Relaxed structures from a DFT study of an O vacancy holding one H in amorphous In-Ga-Zn oxide (In:Ga:Zn = 5:1:6)

They can include metastable forms and reference structures, such as a clean host or a free molecule. Learned potentials proposed many of the starting structures, and made any amorphous part.

A periodic cell (Ga6HIn30O89Zn36, charge +1), relaxed in HSE06:
162
Lattice="12.7451 0 0 0 12.7451 0 0 0 12.7451" pbc="T T T"
O 8.976 12.544 0.078
O 6.784 4.477 0.179
Ga 2.966 5.137 0.202
O 1.177 11.558 0.246
O 10.541 6.346 0.432
O 3.732 3.473 0.537
O 4.783 11.021 0.457
O 4.172 6.426 0.645
O 9.377 9.016 0.562
Zn 11.325 9.274 0.766
O 1.182 1.684 0.902
Zn 8.62 4.062 0.878
O 1.37 5.689 1.024
Zn 2.998 11.685 1.047
Zn 12.439 12.649 1.075
Zn 12.451 2.93 1.16
Zn 8.989 10.9 1.163
O 11.026 11.173 1.293
In 5.815 3.025 1.402
O 2.596 9.452 1.525
In 9.327 1.207 1.685
O 7.159 7.047 1.761
Zn 3.253 7.602 1.827
In 9.225 7.175 1.922
In 5.614 9.618 1.893
O 11.369 1.333 2.113
In 2.655 2.273 2.175
O 7.786 2.563 2.207
O 7.627 10.101 2.412
O 9.061 5.022 2.474
O 12.221 8.778 2.486
O 4.647 2.081 2.817
O 2.967 12.68 2.778
O 12.213 3.907 2.912
O 2.793 4.221 3.02
O 4.797 8.058 3.13
O 0.422 11.45 3.147
O 9.086 12.34 3.118
In 1.06 5.386 3.215
In 1.311 9.47 3.15
O 5.845 4.588 3.342
Zn 6.047 6.552 3.255
O 1.997 7.314 3.361
In 11.074 11.461 3.376
O 5.252 10.97 3.555
In 4.829 0.278 3.717
Zn 10.585 4.899 3.66
Zn 8.719 9.149 3.757
Zn 7.261 11.397 3.831
O 1.286 1.794 3.927
In 7.808 3.813 3.897
Ga 11.386 8.103 3.937
Ga 1.516 12.685 3.908
In 11.798 2.116 4.118
O 11.875 6.297 4.105
Ga 4.175 4.344 4.222
O 9.669 2.477 4.431
H 7.973 7.242 4.505
O 10.439 9.771 4.504
O 6.808 0.391 4.558
Zn 9.124 0.659 4.796
O 11.206 0.144 4.892
In 3.439 7.776 4.867
O 2.435 9.728 4.901
O 7.236 7.072 5.114
O 9.188 4.934 5.189
Zn 4.28 10.533 5.241
O 4.214 5.895 5.303
O 1.433 4.932 5.405
O 7.752 10.07 5.397
O 12.431 8.417 5.545
O 3.839 3.133 5.595
O 1.413 12.363 5.69
In 1.737 2.851 5.816
O 7.1 2.981 5.831
O 4.306 12.494 5.785
O 12.456 2.549 6.097
In 0.077 6.393 6.061
Zn 9.063 3.261 6.198
Zn 6.61 8.616 6.233
O 4.696 8.908 6.242
Zn 8.683 6.299 6.409
Zn 12.34 12.459 6.369
In 6.278 0.663 6.502
O 1.951 7.41 6.562
In 10.812 9.38 6.604
O 8.667 0.225 6.701
Zn 5.538 3.56 6.729
In 1.359 9.45 6.835
Ga 8.183 11.126 6.858
Ga 2.791 12.481 6.89
O 10.053 7.53 7.013
In 3.011 5.641 7.077
O 12.384 10.601 7.203
O 2.276 1.403 7.572
Zn 11.788 3.464 7.642
O 11.922 5.388 7.58
O 6.578 11.582 7.61
O 2.741 10.828 7.698
O 5.277 1.786 7.854
O 9.808 2.903 7.876
O 9.527 10.466 7.854
O 4.594 4.582 8.037
O 11.892 0.325 8.157
O 6.553 8.409 8.218
In 9.937 0.863 8.269
O 1.926 4.223 8.26
O 8.379 5.711 8.308
Zn 4.552 8.697 8.265
In 3.44 2.789 8.693
In 10.563 6.335 8.735
O 3.504 7.098 8.836
Zn 0.742 1.268 8.959
O 0.858 9.034 9.134
Zn 12.407 11.322 9.085
Zn 8.775 3.958 9.23
O 12.268 2.846 9.454
In 7.176 6.955 9.476
In 6.399 10.915 9.55
Zn 6.012 1.625 9.595
Zn 9.584 9.729 9.691
Zn 2.46 10.544 9.672
Zn 4.19 5.47 9.793
O 4.566 10.054 9.788
O 1.287 12.167 9.858
O 7.53 2.813 10.131
In 1.92 7.474 10.132
O 10.411 7.917 10.052
In 0.955 4.218 10.244
O 9.704 0.937 10.291
O 10.136 4.863 10.316
O 2.014 2.273 10.412
O 4.738 2.943 10.368
O 11.152 10.698 10.448
O 0.248 6.252 10.474
Zn 12.096 8.866 10.484
O 7.931 10.061 10.539
O 6.409 0.002 10.556
O 5.837 5.835 10.634
Zn 6.294 3.955 11.106
O 2.695 5.296 11.085
In 11.019 2.686 11.181
O 2.616 9.122 11.26
O 7.932 7.116 11.404
Zn 9.727 6.46 11.46
Zn 10.593 12.247 11.514
In 8.009 1.242 11.581
In 1.367 0.509 11.698
Zn 3.582 2.304 11.755
Zn 4.452 9.578 11.752
O 11.985 0.822 11.917
Zn 7.853 8.972 12.11
O 12.412 3.953 12.186
O 3.411 0.457 12.277
O 12.628 8.428 12.322
Zn 5.294 12.685 12.288
O 9.448 2.609 12.639
In 12.494 6.152 12.553
O 6.276 1.545 12.741
In 6.179 6.557 12.722
O 5.93 8.707 12.665
Zn 1.392 9.63 12.698

A periodic cell (Ga6HIn30O89Zn36, charge +1), relaxed in r2SCAN:
162
Lattice="12.7451 0 0 0 12.7451 0 0 0 12.7451" pbc="T T T"
Ga 3.008 5.145 0.147
In 6.202 6.544 0.057
O 8.946 12.488 0.062
O 6.751 4.449 0.154
O 1.18 11.516 0.239
O 3.718 3.455 0.507
O 4.79 10.991 0.484
O 10.66 6.184 0.619
O 4.179 6.454 0.615
O 9.429 9.036 0.58
Zn 11.371 9.358 0.734
O 1.247 1.576 0.918
Zn 8.556 4.042 0.87
Zn 12.504 2.798 0.988
O 1.441 5.732 0.986
Zn 3.004 11.667 1.053
Zn 12.529 12.612 1.197
Zn 8.962 10.893 1.266
O 11.019 11.231 1.26
In 5.801 2.988 1.362
O 2.605 9.463 1.55
In 9.343 1.184 1.636
O 7.162 7.089 1.842
Zn 3.287 7.608 1.835
In 5.645 9.59 1.928
In 9.201 7.309 1.989
O 11.376 1.388 2.096
In 2.662 2.32 2.207
O 7.781 2.534 2.178
O 9.048 4.991 2.485
Zn 10.931 5.077 2.53
O 12.148 8.932 2.514
O 7.664 9.99 2.523
O 12.402 3.873 2.683
O 2.979 12.704 2.768
O 4.669 2.143 2.86
O 2.906 4.284 3
O 0.399 11.536 3.095
O 9.075 12.334 3.079
In 1.154 5.403 3.185
O 4.811 8.048 3.164
In 1.277 9.493 3.163
O 1.99 7.354 3.347
O 5.945 4.677 3.442
In 11.034 11.358 3.394
Zn 6.242 6.675 3.517
O 5.27 10.983 3.561
In 4.86 0.294 3.692
Ga 11.239 8.045 3.831
O 1.3 1.848 3.934
In 7.845 3.774 3.881
O 11.823 6.218 3.938
Zn 7.298 11.399 3.854
Ga 1.52 12.731 3.904
In 11.776 2.198 4.074
Zn 8.416 8.932 4.109
Ga 4.258 4.382 4.245
O 6.844 0.433 4.531
O 9.629 2.548 4.506
O 10.24 9.708 4.495
O 11.176 0.152 4.842
Zn 9.131 0.673 4.763
In 3.433 7.811 4.863
O 2.409 9.778 4.897
H 9.8 5.256 5.002
O 7.387 7.482 5.034
Zn 4.264 10.578 5.221
O 4.238 5.942 5.339
O 1.418 4.947 5.358
O 8.959 5.041 5.432
O 12.33 8.394 5.427
O 7.647 10.24 5.511
O 3.856 3.186 5.625
O 1.395 12.381 5.681
O 4.307 12.53 5.775
In 1.736 2.878 5.867
O 7.063 2.971 5.866
In 0.019 6.397 5.957
O 12.419 2.56 6.066
Zn 8.975 3.202 6.287
Zn 6.517 8.711 6.278
O 4.609 8.976 6.272
Zn 12.312 12.51 6.333
In 6.28 0.744 6.48
Zn 8.443 6.634 6.482
O 1.885 7.426 6.526
In 10.775 9.426 6.559
O 8.68 0.322 6.694
Zn 5.531 3.61 6.777
In 1.348 9.468 6.828
Ga 8.186 11.239 6.939
Ga 2.788 12.494 6.882
In 2.985 5.666 7.066
O 9.998 7.617 7.084
O 12.371 10.618 7.16
O 11.837 5.402 7.491
O 2.268 1.409 7.573
Zn 11.762 3.485 7.61
O 2.733 10.846 7.707
O 6.591 11.726 7.701
O 5.266 1.817 7.884
O 9.788 2.965 7.94
O 9.554 10.564 7.913
O 11.894 0.324 8.139
O 4.578 4.619 8.076
O 1.888 4.181 8.165
O 6.465 8.519 8.247
In 9.941 0.895 8.294
Zn 4.463 8.753 8.27
O 8.343 5.87 8.398
In 3.456 2.803 8.713
In 10.551 6.359 8.744
O 3.468 7.128 8.787
Zn 0.742 1.26 8.944
O 0.841 9.074 9.147
Zn 12.37 11.311 9.063
Zn 8.69 4.061 9.232
O 12.272 2.838 9.397
In 6.393 10.816 9.531
Zn 6.011 1.552 9.613
In 7.281 7.243 9.643
Zn 9.615 9.718 9.704
Zn 2.452 10.567 9.692
Zn 4.265 5.588 9.776
O 4.504 10.078 9.826
O 1.25 12.156 9.845
O 7.52 2.817 10.112
In 1.908 7.478 10.123
In 0.972 4.202 10.197
O 10.413 7.879 10.152
O 9.73 0.933 10.322
O 10.142 4.817 10.349
O 2.03 2.271 10.401
O 4.772 2.916 10.393
O 0.224 6.241 10.397
O 7.835 9.617 10.391
Zn 12.095 8.871 10.486
O 11.14 10.704 10.484
O 5.89 5.947 10.646
O 6.464 12.663 10.566
Zn 6.289 4.027 11.026
O 2.72 5.33 11.024
In 10.985 2.727 11.117
O 2.619 9.087 11.289
In 8.006 1.237 11.571
Zn 9.794 6.319 11.589
O 8.035 7.025 11.613
Zn 10.637 12.256 11.604
In 1.356 0.478 11.69
Zn 3.607 2.24 11.753
Zn 4.451 9.553 11.783
O 11.991 0.884 11.952
O 12.468 3.949 12.118
O 3.428 0.383 12.209
Zn 7.898 8.939 12.199
O 12.628 8.406 12.326
Zn 5.313 12.61 12.27
In 12.574 6.156 12.501
O 9.438 2.619 12.631
O 6.263 1.479 12.742
O 5.97 8.709 12.665
Zn 1.409 9.596 12.721

A periodic cell (Ga6HIn30O89Zn36, charge +1), relaxed in HSE06:
162
Lattice="12.7451 0 0 0 12.7451 0 0 0 12.7451" pbc="T T T"
In 6.197 6.55 0.05
O 8.961 12.502 0.065
O 6.745 4.455 0.179
Ga 3.006 5.142 0.171
O 1.175 11.522 0.247
O 3.726 3.457 0.522
O 4.794 11.003 0.486
O 10.645 6.203 0.574
O 4.181 6.448 0.626
O 9.407 9.015 0.555
Zn 11.352 9.321 0.766
O 1.264 1.592 0.912
Zn 8.555 4.031 0.869
Zn 12.517 2.797 1.003
O 1.427 5.717 0.998
Zn 3.002 11.675 1.06
Zn 8.97 10.876 1.248
Zn 12.492 12.593 1.178
O 11.003 11.198 1.312
In 5.808 2.979 1.371
In 9.343 1.178 1.638
O 2.597 9.459 1.557
O 7.194 7.053 1.813
Zn 3.306 7.615 1.85
In 5.647 9.617 1.93
In 9.217 7.302 1.97
O 11.369 1.375 2.103
In 2.669 2.315 2.208
O 7.785 2.526 2.183
O 9.063 4.968 2.481
O 12.194 8.862 2.502
O 7.658 10.007 2.516
Zn 10.934 5.07 2.567
O 12.404 3.864 2.696
O 4.669 2.109 2.832
O 2.976 12.694 2.786
O 2.896 4.269 3.012
O 0.387 11.507 3.121
O 9.069 12.359 3.103
In 1.159 5.402 3.191
O 4.828 8.067 3.164
In 1.283 9.477 3.169
O 2.018 7.339 3.363
In 11.02 11.384 3.417
O 5.944 4.68 3.459
Zn 6.263 6.685 3.492
O 5.268 10.994 3.564
In 4.847 0.293 3.715
Ga 11.247 8.027 3.815
O 1.295 1.837 3.921
In 7.845 3.768 3.874
O 11.855 6.202 3.939
Zn 7.298 11.412 3.858
Ga 1.505 12.721 3.894
In 11.774 2.196 4.077
Zn 8.425 8.951 4.103
Ga 4.251 4.403 4.248
O 9.639 2.556 4.506
O 10.261 9.716 4.486
O 6.816 0.433 4.558
Zn 9.134 0.692 4.782
O 11.187 0.166 4.852
In 3.446 7.809 4.873
O 2.407 9.755 4.904
H 9.814 5.245 4.982
O 7.385 7.501 5.021
Zn 4.26 10.57 5.225
O 1.433 4.949 5.372
O 8.97 5.04 5.399
O 4.221 5.943 5.356
O 12.31 8.36 5.427
O 7.652 10.255 5.516
O 3.846 3.18 5.6
O 1.404 12.394 5.673
In 1.74 2.873 5.823
O 7.067 2.989 5.85
O 4.302 12.522 5.787
O 12.436 2.6 6.048
In 0.033 6.389 5.955
Zn 8.964 3.219 6.283
Zn 6.529 8.723 6.287
O 4.619 8.971 6.287
Zn 12.324 12.479 6.33
Zn 8.448 6.626 6.436
In 6.267 0.714 6.497
O 1.886 7.428 6.539
In 10.783 9.404 6.541
O 8.695 0.322 6.714
Zn 5.513 3.591 6.757
In 1.364 9.46 6.842
Ga 8.204 11.243 6.943
Ga 2.779 12.504 6.881
In 2.974 5.667 7.08
O 9.965 7.626 7.083
O 12.382 10.59 7.142
O 11.829 5.429 7.485
O 2.268 1.426 7.561
Zn 11.784 3.507 7.612
O 2.717 10.861 7.707
O 6.612 11.72 7.712
O 5.261 1.814 7.87
O 9.805 2.958 7.92
O 9.576 10.543 7.874
O 11.905 0.32 8.129
O 4.561 4.607 8.063
O 1.891 4.214 8.214
In 9.97 0.91 8.285
O 8.329 5.802 8.343
O 6.5 8.458 8.27
Zn 4.505 8.726 8.297
In 3.435 2.807 8.704
In 10.509 6.359 8.712
O 3.467 7.119 8.813
Zn 0.743 1.268 8.953
Zn 12.391 11.305 9.049
O 0.849 9.078 9.15
Zn 8.723 4.022 9.24
O 12.264 2.851 9.411
Zn 6.003 1.596 9.606
In 7.211 7.074 9.578
In 6.39 10.885 9.566
Zn 9.606 9.727 9.678
Zn 2.458 10.573 9.69
Zn 4.215 5.535 9.789
O 4.531 10.081 9.823
O 1.256 12.166 9.855
O 7.517 2.822 10.132
In 1.907 7.495 10.123
O 10.414 7.887 10.109
In 0.966 4.207 10.222
O 9.729 0.954 10.304
O 10.136 4.856 10.328
O 2.011 2.268 10.399
O 4.738 2.923 10.383
O 0.259 6.251 10.438
Zn 12.086 8.876 10.492
O 7.889 9.873 10.465
O 11.152 10.709 10.457
O 6.438 12.72 10.572
O 5.847 5.891 10.661
In 10.998 2.719 11.134
Zn 6.268 3.987 11.074
O 2.709 5.295 11.059
O 2.622 9.098 11.281
Zn 9.789 6.396 11.546
O 7.992 7.051 11.516
In 8.012 1.234 11.57
Zn 10.625 12.262 11.554
In 1.355 0.471 11.701
Zn 3.57 2.261 11.754
Zn 4.454 9.561 11.787
O 11.992 0.869 11.957
O 12.454 3.947 12.122
Zn 7.873 8.948 12.138
O 3.419 0.398 12.215
O 12.624 8.413 12.327
Zn 5.301 12.645 12.282
In 12.572 6.16 12.515
O 9.444 2.612 12.625
O 6.281 1.501 12.742
O 5.958 8.705 12.687
Zn 1.41 9.595 12.723

A periodic cell (Ga6HIn30O89Zn36, charge +1), relaxed in r2SCAN:
162
Lattice="12.7451 0 0 0 12.7451 0 0 0 12.7451" pbc="T T T"
In 6.22 6.603 0.055
O 8.94 12.539 0.078
O 6.829 4.526 0.209
Ga 2.975 5.137 0.178
O 1.203 11.554 0.226
O 10.557 6.326 0.415
O 4.694 11.098 0.367
O 3.728 3.474 0.542
O 4.195 6.404 0.644
O 9.387 9.054 0.627
Zn 11.345 9.329 0.706
O 1.181 1.662 0.937
Zn 8.671 4.067 0.878
O 1.402 5.719 1.033
Zn 2.982 11.886 0.971
Zn 12.429 2.914 1.143
Zn 12.504 12.656 1.141
Zn 8.974 10.919 1.191
O 11.061 11.222 1.198
In 5.82 3.065 1.397
O 2.745 9.393 1.559
In 9.314 1.176 1.692
O 7.269 7.211 1.826
Zn 3.223 7.438 1.892
In 5.165 9.673 1.869
In 9.366 7.161 1.986
O 11.355 1.344 2.092
H 7.505 8.989 2.073
In 2.67 2.315 2.201
O 7.775 2.535 2.196
O 7.362 9.963 2.198
O 9.085 5 2.485
O 12.163 8.995 2.557
O 3.009 12.73 2.762
O 4.686 2.142 2.865
O 12.206 3.888 2.908
O 2.844 4.279 3.022
O 9.035 12.118 3.013
In 1.355 9.505 3.142
O 0.455 11.511 3.074
In 1.055 5.364 3.238
O 4.787 8.001 3.166
In 11.083 11.256 3.332
O 5.914 4.676 3.375
Zn 6.265 6.683 3.438
O 1.945 7.333 3.387
O 5.231 10.962 3.583
In 4.9 0.297 3.706
Zn 10.606 4.882 3.687
Zn 7.268 11.166 3.839
O 1.297 1.821 3.93
In 7.82 3.783 3.89
Ga 11.377 8.081 3.93
Ga 1.547 12.712 3.9
In 11.77 2.061 4.1
O 11.908 6.283 4.107
Ga 4.234 4.389 4.231
O 9.618 2.355 4.405
Zn 8.651 8.612 4.359
O 6.895 0.267 4.533
O 10.316 9.658 4.568
Zn 9.077 0.512 4.714
O 11.161 0.024 4.814
In 3.444 7.796 4.882
O 2.468 9.769 4.899
O 7.396 7.302 5.074
O 9.211 4.851 5.211
O 4.26 5.929 5.334
Zn 4.304 10.57 5.319
O 1.432 4.943 5.411
O 12.463 8.455 5.524
O 7.691 10.063 5.462
O 3.854 3.174 5.603
O 1.396 12.358 5.675
In 1.727 2.873 5.833
O 7.075 2.885 5.843
O 4.318 12.539 5.773
O 12.418 2.507 6.081
In 0.08 6.42 6.085
Zn 9.067 3.152 6.175
Zn 8.652 6.327 6.294
Zn 6.552 8.535 6.326
O 4.665 8.931 6.306
Zn 12.302 12.468 6.33
In 6.332 0.71 6.476
O 1.964 7.427 6.579
O 8.682 0.21 6.685
Zn 5.542 3.563 6.739
In 10.838 9.386 6.654
In 1.366 9.477 6.825
O 10.102 7.492 6.929
Ga 8.166 11.123 6.896
Ga 2.79 12.511 6.87
In 3.041 5.658 7.086
O 12.389 10.633 7.221
O 2.252 1.426 7.551
Zn 11.746 3.45 7.609
O 11.944 5.366 7.601
O 6.561 11.626 7.622
O 2.752 10.859 7.688
O 5.252 1.787 7.851
O 9.783 2.898 7.883
O 9.509 10.454 7.907
O 4.632 4.603 8.05
O 11.883 0.332 8.129
O 1.926 4.222 8.22
In 9.914 0.842 8.285
O 8.361 5.763 8.266
O 6.54 8.524 8.317
Zn 4.505 8.74 8.304
In 3.45 2.798 8.684
In 10.541 6.34 8.705
Zn 0.723 1.281 8.918
O 3.537 7.098 8.851
O 0.867 9.044 9.128
Zn 12.376 11.346 9.098
Zn 8.736 3.999 9.185
O 12.253 2.845 9.421
In 7.184 6.995 9.51
In 6.411 10.895 9.544
Zn 6.013 1.651 9.58
Zn 2.437 10.57 9.665
Zn 4.233 5.463 9.814
Zn 9.581 9.742 9.758
O 4.523 10.114 9.78
O 1.27 12.19 9.832
O 10.422 7.931 10.048
O 7.533 2.835 10.115
In 1.929 7.467 10.131
In 0.938 4.232 10.197
O 9.716 0.918 10.312
O 10.107 4.867 10.306
O 2.014 2.302 10.386
O 4.757 3.002 10.369
O 0.223 6.264 10.448
O 6.408 0.021 10.532
Zn 12.123 8.868 10.492
O 11.17 10.699 10.493
O 7.944 10.117 10.622
O 5.86 5.859 10.678
Zn 6.335 3.985 11.13
O 2.692 5.313 11.064
In 10.995 2.703 11.156
O 2.612 9.125 11.255
Zn 9.724 6.465 11.456
O 7.951 7.178 11.452
In 8.003 1.246 11.567
Zn 10.609 12.233 11.599
In 1.329 0.551 11.664
Zn 3.583 2.354 11.727
Zn 4.45 9.578 11.695
O 11.976 0.854 11.929
O 3.39 0.516 12.221
O 12.426 3.95 12.178
Zn 7.824 9.025 12.188
Zn 5.282 12.73 12.215
O 12.671 8.437 12.351
In 12.515 6.144 12.543
O 9.441 2.61 12.634
O 6.242 1.597 12.7
O 5.871 8.73 12.683
Zn 1.467 9.635 12.734

A periodic cell (Ga6HIn30O89Zn36, charge +1), relaxed in HSE06:
162
Lattice="12.7451 0 0 0 12.7451 0 0 0 12.7451" pbc="T T T"
In 6.211 6.594 0.054
O 8.972 12.556 0.064
O 6.803 4.51 0.216
Ga 2.979 5.124 0.198
O 1.2 11.565 0.239
O 10.576 6.378 0.402
O 4.691 11.092 0.373
O 3.736 3.462 0.56
O 9.368 9.065 0.618
O 4.197 6.39 0.656
Zn 11.333 9.293 0.752
O 1.201 1.677 0.933
Zn 8.644 4.055 0.874
O 1.399 5.7 1.045
Zn 2.984 11.898 0.978
Zn 12.469 12.648 1.118
Zn 12.449 2.918 1.157
Zn 8.998 10.935 1.182
O 11.061 11.194 1.265
In 5.824 3.032 1.391
O 2.733 9.382 1.561
In 9.324 1.18 1.681
O 7.271 7.194 1.806
Zn 3.237 7.441 1.903
In 5.175 9.674 1.866
In 9.357 7.154 1.978
O 11.354 1.342 2.098
H 7.538 9.04 2.055
In 2.676 2.307 2.21
O 7.785 2.534 2.197
O 7.355 9.997 2.176
O 9.094 4.996 2.468
O 12.215 8.9 2.541
O 4.69 2.103 2.839
O 3.004 12.722 2.779
O 12.216 3.883 2.922
O 2.836 4.259 3.038
O 9.033 12.155 3.019
In 1.361 9.482 3.143
O 0.446 11.467 3.118
In 1.06 5.359 3.249
O 4.788 8.015 3.168
O 5.913 4.676 3.4
Zn 6.274 6.692 3.428
O 1.968 7.309 3.405
In 11.073 11.293 3.366
O 5.229 10.966 3.573
In 4.89 0.288 3.723
Zn 10.602 4.887 3.684
Zn 7.265 11.176 3.836
O 1.289 1.808 3.923
In 7.817 3.788 3.881
Ga 11.397 8.065 3.931
Ga 1.533 12.699 3.894
In 11.768 2.07 4.107
O 11.922 6.267 4.122
Ga 4.228 4.401 4.238
O 9.627 2.375 4.406
Zn 8.676 8.609 4.362
O 6.876 0.264 4.552
O 10.355 9.665 4.557
Zn 9.064 0.545 4.715
O 11.169 0.052 4.824
In 3.448 7.787 4.893
O 2.454 9.746 4.902
O 7.388 7.32 5.063
O 9.181 4.857 5.194
Zn 4.287 10.562 5.302
O 1.447 4.935 5.429
O 4.242 5.925 5.352
O 12.455 8.423 5.547
O 7.714 10.078 5.453
O 3.846 3.166 5.587
O 1.408 12.382 5.674
In 1.733 2.86 5.806
O 7.069 2.881 5.838
O 4.319 12.529 5.779
O 12.432 2.541 6.075
In 0.099 6.407 6.084
Zn 9.044 3.167 6.173
Zn 8.62 6.327 6.28
Zn 6.553 8.551 6.317
O 4.663 8.932 6.299
Zn 12.317 12.46 6.329
In 6.33 0.702 6.486
O 1.967 7.423 6.591
In 10.842 9.375 6.641
O 8.697 0.222 6.695
Zn 5.521 3.543 6.734
In 1.367 9.468 6.826
O 10.042 7.518 6.926
Ga 8.187 11.137 6.886
Ga 2.791 12.518 6.872
In 3.031 5.65 7.098
O 12.392 10.62 7.197
O 2.263 1.436 7.551
Zn 11.767 3.482 7.617
O 11.921 5.405 7.593
O 6.592 11.632 7.632
O 2.732 10.867 7.683
O 5.254 1.775 7.85
O 9.795 2.913 7.868
O 9.523 10.446 7.878
O 11.89 0.335 8.123
O 4.611 4.589 8.053
In 9.939 0.876 8.267
O 1.931 4.242 8.264
O 8.338 5.75 8.259
O 6.533 8.465 8.304
Zn 4.524 8.72 8.308
In 3.44 2.801 8.691
In 10.491 6.353 8.671
Zn 0.727 1.288 8.926
O 3.518 7.098 8.868
O 0.853 9.057 9.125
Zn 12.39 11.339 9.076
Zn 8.75 3.991 9.195
O 12.255 2.863 9.437
In 7.168 6.962 9.507
In 6.411 10.918 9.548
Zn 6.013 1.655 9.582
Zn 9.571 9.744 9.729
Zn 2.442 10.582 9.659
Zn 4.207 5.462 9.823
O 4.544 10.114 9.774
O 1.266 12.195 9.844
O 10.422 7.932 10.018
O 7.529 2.84 10.125
In 1.915 7.499 10.117
In 0.947 4.235 10.226
O 9.717 0.948 10.288
O 10.106 4.899 10.285
O 1.999 2.291 10.392
O 4.742 2.975 10.369
O 6.419 0.025 10.535
O 0.274 6.27 10.493
Zn 12.103 8.878 10.5
O 11.158 10.71 10.46
O 7.928 10.1 10.594
O 5.846 5.849 10.677
Zn 6.311 3.975 11.132
O 2.702 5.256 11.094
In 11.014 2.704 11.169
O 2.607 9.14 11.241
Zn 9.738 6.495 11.441
O 7.937 7.159 11.435
Zn 10.604 12.258 11.532
In 8.015 1.255 11.561
In 1.335 0.542 11.673
Zn 3.555 2.363 11.735
Zn 4.447 9.581 11.695
O 11.984 0.849 11.929
O 3.393 0.515 12.217
O 12.415 3.957 12.185
Zn 7.812 9.007 12.167
Zn 5.283 12.732 12.217
O 12.665 8.456 12.347
O 9.449 2.612 12.624
In 12.529 6.157 12.56
O 6.272 1.578 12.709
O 5.857 8.717 12.687
Zn 1.466 9.64 12.733
